Relaxed structures: R-3m Sb2Te3(0001) on Fm-3m ThO2(111)

7 cells of Sb2Te3(0001) on 9 of ThO2(111), with [1-540] along [10-1]; the film is strained by +4.7% and +4.7% in the plane and −6.9% along its normal. The learned potential PET-MAD placed the film on the substrate, for up to three pairs of terminations. DFT then relaxed up to 6 Å on each side of the interface, with the rest of the substrate held and the rest of the film rigid, and the same atoms of each slab alone.

The interface (108 O, 42 Sb, 63 Te and 54 Th atoms), relaxed in r2SCAN+rVV10:
267
Lattice="11.8573 0 0 -5.9287 10.2688 0 0 0 60.48" pbc="T T F"
O 3.948 0.001 6.888
O 7.9 0.001 6.888
O 11.853 0.001 6.888
O 1.972 3.424 6.888
O 5.924 3.424 6.888
O 9.877 3.424 6.888
O -0.005 6.847 6.888
O 3.948 6.847 6.888
O 7.9 6.847 6.888
Th 1.973 1.14 7.623
Th 5.926 1.14 7.623
Th 9.878 1.14 7.623
Th -0.003 4.563 7.623
Th 3.95 4.563 7.623
Th 7.902 4.563 7.623
Th -1.979 7.986 7.623
Th 1.973 7.986 7.623
Th 5.926 7.986 7.623
O -0.001 2.284 8.464
O 3.951 2.284 8.464
O 7.904 2.284 8.464
O -1.977 5.707 8.464
O 1.975 5.707 8.464
O 5.928 5.707 8.464
O -3.954 9.13 8.464
O -0.001 9.13 8.464
O 3.951 9.13 8.464
O 1.976 1.141 9.975
O 5.929 1.141 9.975
O 9.881 1.141 9.975
O 0 4.563 9.975
O 3.953 4.563 9.975
O 7.905 4.563 9.975
O -1.976 7.986 9.975
O 1.976 7.986 9.975
O 5.929 7.986 9.975
Th -0.002 2.282 10.792
Th 3.95 2.282 10.792
Th 7.903 2.282 10.792
Th -1.978 5.705 10.792
Th 1.974 5.705 10.792
Th 5.927 5.705 10.792
Th -3.955 9.128 10.792
Th -0.002 9.128 10.792
Th 3.95 9.128 10.792
O 0 0 11.609
O 3.952 0 11.609
O 7.905 0 11.609
O -1.976 3.423 11.609
O 1.976 3.423 11.609
O 5.929 3.423 11.609
O -3.952 6.846 11.609
O 0 6.846 11.609
O 3.952 6.846 11.609
O 0 2.282 13.223
O 3.952 2.282 13.223
O 7.905 2.282 13.223
O -1.976 5.705 13.223
O 1.976 5.705 13.223
O 5.929 5.705 13.223
O -3.952 9.128 13.223
O 0 9.128 13.223
O 3.952 9.128 13.223
Th 0 0 14.029
Th 3.952 0 14.029
Th 7.905 0 14.029
Th -1.976 3.423 14.029
Th 1.976 3.423 14.029
Th 5.929 3.423 14.029
Th -3.952 6.846 14.029
Th 0 6.846 14.029
Th 3.952 6.846 14.029
O 1.976 1.141 14.836
O 5.929 1.141 14.836
O 9.881 1.141 14.836
O 0 4.564 14.836
O 3.952 4.564 14.836
O 7.905 4.564 14.836
O -1.976 7.987 14.836
O 1.976 7.987 14.836
O 5.929 7.987 14.836
O 0 0 16.45
O 3.952 0 16.45
O 7.905 0 16.45
O -1.976 3.423 16.45
O 1.976 3.423 16.45
O 5.929 3.423 16.45
O -3.952 6.846 16.45
O 0 6.846 16.45
O 3.952 6.846 16.45
Th 1.976 1.141 17.257
Th 5.929 1.141 17.257
Th 9.881 1.141 17.257
Th 0 4.564 17.257
Th 3.952 4.564 17.257
Th 7.905 4.564 17.257
Th -1.976 7.987 17.257
Th 1.976 7.987 17.257
Th 5.929 7.987 17.257
O 0 2.282 18.063
O 3.952 2.282 18.063
O 7.905 2.282 18.063
O -1.976 5.705 18.063
O 1.976 5.705 18.063
O 5.929 5.705 18.063
O -3.952 9.128 18.063
O 0 9.128 18.063
O 3.952 9.128 18.063
O 1.976 1.139 19.68
O 5.928 1.142 19.68
O 9.881 1.141 19.681
O 0.001 4.564 19.682
O 3.951 4.563 19.68
O 7.905 4.564 19.681
O -1.975 7.987 19.68
O 1.976 7.988 19.68
O 5.93 7.986 19.68
Th 0.001 2.276 20.484
Th 3.952 2.283 20.485
Th 7.9 2.283 20.484
Th -1.973 5.709 20.484
Th 1.979 5.706 20.489
Th 5.927 5.706 20.49
Th -3.953 9.127 20.486
Th 0.002 9.128 20.485
Th 3.952 9.126 20.49
O 3.953 0 21.313
O 7.903 0.002 21.311
O -1.977 3.423 21.306
O 1.976 3.42 21.311
O 5.92 3.426 21.311
O -3.951 6.847 21.311
O 3.953 6.846 21.309
O 0.007 6.851 21.311
O 5.93 10.259 21.311
O -0.001 2.262 22.851
O 3.948 2.279 22.861
O 7.888 2.292 22.852
O -1.96 5.714 22.851
O 1.98 5.7 22.864
O 5.929 5.709 22.864
O -3.947 9.125 22.861
O 0.002 9.133 22.861
O 3.948 9.127 22.865
Th 3.953 0 23.68
Th 7.894 0.001 23.68
Th -1.977 3.423 23.652
Th 1.982 3.412 23.677
Th 5.924 3.427 23.684
Th 0.007 6.847 23.683
Th 3.953 6.846 23.694
Th -3.947 6.856 23.679
Th 5.927 10.263 23.685
O 1.967 1.12 24.43
O 5.916 1.158 24.43
O 9.842 1.155 24.401
O 0.009 4.523 24.395
O 3.958 4.558 24.433
O 7.933 4.595 24.399
O -1.951 7.99 24.429
O 1.972 7.981 24.432
O 5.929 7.994 24.432
Te 10.868 0.872 27.33
Te 3.19 2.429 27.298
Te 7.313 3.784 27.329
Te -0.253 5.44 27.329
Te -3.686 8.262 27.304
Te 0.628 9.678 27.303
Te 3.995 6.792 27.353
Sb 4.846 4.316 28.924
Sb 1.436 7.285 28.929
Sb 5.704 8.748 28.924
Sb -1.929 10.214 28.895
Sb 8.169 1.405 28.951
Sb 0.64 2.817 28.956
Sb -2.748 5.865 28.954
Te 1.481 0.475 30.793
Te 5.705 1.858 30.791
Te -1.927 3.366 30.799
Te -1.131 7.775 30.797
Te 2.291 4.825 30.869
Te 6.55 6.289 30.879
Te 3.15 9.248 30.883
Sb 10.773 0.919 32.738
Sb 3.15 2.386 32.738
Sb 7.385 3.853 32.738
Sb -0.238 5.32 32.738
Sb 3.997 6.787 32.738
Sb -3.625 8.254 32.738
Sb 0.609 9.721 32.738
Te 8.23 1.41 34.341
Te 0.608 2.877 34.341
Te 4.843 4.344 34.341
Te -2.78 5.811 34.341
Te 1.455 7.278 34.341
Te 5.69 8.745 34.341
Te -1.933 10.212 34.341
Te 1.458 0.427 37.048
Te 5.693 1.894 37.048
Te -1.93 3.361 37.048
Te 2.305 4.828 37.048
Te 6.54 6.295 37.048
Te -1.083 7.762 37.048
Te 3.152 9.229 37.048
Sb 10.774 0.917 38.651
Sb 3.152 2.384 38.651
Sb 7.386 3.851 38.651
Sb -0.236 5.318 38.651
Sb 3.998 6.785 38.651
Sb -3.624 8.252 38.651
Sb 0.611 9.719 38.651
Te 8.233 1.407 40.528
Te 0.61 2.874 40.528
Te 4.845 4.341 40.528
Te -2.778 5.808 40.528
Te 1.457 7.275 40.528
Te 5.692 8.742 40.528
Te -1.931 10.209 40.528
Sb 1.456 0.43 42.401
Sb 5.691 1.897 42.401
Sb -1.931 3.364 42.401
Sb 2.303 4.831 42.401
Sb 6.538 6.298 42.401
Sb -1.084 7.765 42.401
Sb 3.15 9.232 42.401
Te 10.771 0.921 44.004
Te 3.149 2.388 44.004
Te 7.383 3.855 44.004
Te -0.239 5.322 44.004
Te 3.996 6.789 44.004
Te -3.627 8.256 44.004
Te 0.608 9.723 44.004
Te 8.234 1.405 46.711
Te 0.611 2.872 46.711
Te 4.846 4.339 46.711
Te -2.777 5.806 46.711
Te 1.458 7.273 46.711
Te 5.693 8.74 46.711
Te -1.93 10.207 46.711
Sb 1.458 0.428 48.314
Sb 5.692 1.895 48.314
Sb -1.93 3.362 48.314
Sb 2.304 4.829 48.314
Sb 6.539 6.296 48.314
Sb -1.083 7.763 48.314
Sb 3.151 9.23 48.314
Te 10.774 0.916 50.194
Te 3.152 2.383 50.194
Te 7.386 3.85 50.194
Te -0.236 5.317 50.194
Te 3.999 6.784 50.194
Te -3.624 8.251 50.194
Te 0.611 9.718 50.194
Sb 8.236 1.405 52.095
Sb 0.614 2.872 52.095
Sb 4.848 4.339 52.095
Sb -2.774 5.806 52.095
Sb 1.46 7.273 52.095
Sb 5.695 8.74 52.095
Sb -1.927 10.207 52.095
Te 1.461 0.43 53.69
Te 5.696 1.897 53.69
Te -1.927 3.365 53.69
Te 2.308 4.831 53.69
Te 6.543 6.298 53.69
Te -1.08 7.765 53.69
Te 3.155 9.232 53.69

The strained slab of R-3m Sb2Te3(0001) alone (42 Sb and 63 Te atoms), relaxed in r2SCAN+rVV10:
105
Lattice="11.8573 0 0 -5.9287 10.2688 0 0 0 40.32" pbc="T T F"
Te 10.774 0.911 6.997
Te 3.154 2.379 6.997
Te 7.385 3.847 6.995
Te -0.235 5.314 6.995
Te 4 6.782 6.994
Te -3.625 8.249 6.993
Te 0.611 9.715 6.994
Sb 8.233 1.405 8.592
Sb 0.611 2.87 8.593
Sb 4.846 4.339 8.592
Sb -2.778 5.806 8.591
Sb 1.459 7.271 8.592
Sb 5.694 8.738 8.592
Sb -1.931 10.206 8.593
Te 1.456 0.427 10.494
Te 5.69 1.893 10.493
Te -1.932 3.36 10.493
Te 2.303 4.827 10.493
Te 6.537 6.295 10.493
Te -1.085 7.761 10.493
Te 3.149 9.229 10.493
Sb 10.772 0.914 12.375
Sb 3.15 2.381 12.375
Sb 7.384 3.848 12.375
Sb -0.238 5.315 12.375
Sb 3.997 6.782 12.375
Sb -3.626 8.249 12.375
Sb 0.609 9.716 12.375
Te 8.23 1.405 13.978
Te 0.607 2.872 13.978
Te 4.842 4.338 13.978
Te -2.781 5.806 13.978
Te 1.454 7.272 13.978
Te 5.689 8.739 13.978
Te -1.934 10.206 13.978
Te 1.458 0.422 16.685
Te 5.692 1.889 16.685
Te -1.93 3.356 16.685
Te 2.304 4.822 16.685
Te 6.539 6.29 16.685
Te -1.083 7.756 16.685
Te 3.151 9.223 16.685
Sb 10.774 0.912 18.288
Sb 3.151 2.379 18.288
Sb 7.386 3.846 18.288
Sb -0.237 5.313 18.288
Sb 3.998 6.78 18.288
Sb -3.625 8.246 18.288
Sb 0.61 9.713 18.288
Te 8.232 1.402 20.164
Te 0.61 2.869 20.164
Te 4.844 4.336 20.164
Te -2.778 5.803 20.164
Te 1.457 7.27 20.164
Te 5.691 8.737 20.164
Te -1.931 10.204 20.164
Sb 1.456 0.425 22.038
Sb 5.691 1.892 22.038
Sb -1.932 3.359 22.038
Sb 2.303 4.826 22.038
Sb 6.538 6.293 22.038
Sb -1.085 7.76 22.038
Sb 3.15 9.227 22.038
Te 10.771 0.916 23.641
Te 3.148 2.383 23.641
Te 7.383 3.849 23.641
Te -0.24 5.317 23.641
Te 3.995 6.783 23.641
Te -3.628 8.25 23.641
Te 0.607 9.717 23.641
Te 8.233 1.4 26.348
Te 0.611 2.867 26.348
Te 4.845 4.334 26.348
Te -2.777 5.801 26.348
Te 1.458 7.268 26.348
Te 5.692 8.735 26.348
Te -1.93 10.201 26.348
Sb 1.457 0.423 27.951
Sb 5.692 1.89 27.951
Sb -1.931 3.357 27.951
Sb 2.304 4.824 27.951
Sb 6.539 6.29 27.951
Sb -1.084 7.758 27.951
Sb 3.151 9.225 27.951
Te 10.774 0.911 29.83
Te 3.151 2.378 29.83
Te 7.386 3.845 29.83
Te -0.237 5.312 29.83
Te 3.998 6.778 29.83
Te -3.625 8.245 29.83
Te 0.61 9.713 29.83
Sb 8.235 1.4 31.731
Sb 0.613 2.867 31.731
Sb 4.848 4.334 31.731
Sb -2.775 5.801 31.731
Sb 1.46 7.268 31.731
Sb 5.695 8.735 31.731
Sb -1.928 10.202 31.731
Te 1.46 0.425 33.327
Te 5.695 1.892 33.327
Te -1.927 3.359 33.327
Te 2.308 4.826 33.327
Te 6.542 6.293 33.327
Te -1.08 7.76 33.327
Te 3.154 9.227 33.327
